Relaxed crystal structures

Sc4CS2 (R-3m), relaxed in r2SCAN:
{"group": "R-3m", "cell": {"a": 3.48, "c": 35.132}, "sites": [["C", "3a", 0, 0, 0], ["Sc", "6c", 0, 0, 0.1298], ["S", "6c", 0, 0, 0.2493], ["Sc", "6c", 0, 0, 0.3676]]}
